Relaxed crystal structures

ZnInAlTe4 (I-4), relaxed in r2SCAN:
{"group": "I-4", "cell": {"a": 6.072, "c": 12.371}, "sites": [["Zn", "2a", 0, 0, 0], ["Al", "2b", 0, 0, 0.5], ["In", "2c", 0, 0.5, 0.25], ["Te", "8g", 0.2283, 0.2765, 0.8743]]}
